Relaxed crystal structures

BaMn2Sb2 (P-3m1), relaxed in r2SCAN:
{"group": "P-3m1", "cell": {"a": 4.653, "c": 8.091}, "sites": [["Ba", "1a", 0, 0, 0], ["Mn", "2d", "1/3", "2/3", 0.6148], ["Sb", "2d", "1/3", "2/3", 0.2782]]}
